Relaxed crystal structures

Ca4Ga2N (I41/amd), relaxed in r2SCAN:
{"group": "I4_1/amd", "origin": 2, "cell": {"a": 4.779, "c": 28.157}, "sites": [["Ca", "8e", 0, 0.25, 0.1243], ["Ca", "8e", 0, 0.25, 0.7917], ["Ga", "8e", 0, 0.25, 0.2819], ["N", "4a", 0, 0.75, 0.125]]}

NaTaN2 (P2/c), relaxed in r2SCAN:
{"group": "P2/c", "cell": {"a": 5.915, "b": 3.127, "c": 5.421, "beta": 107.68}, "sites": [["Ta", "2e", 0, 0.2771, 0.25], ["Na", "2f", 0.5, 0.7595, 0.25], ["N", "4g", 0.8066, 0.2595, 0.5181]]}
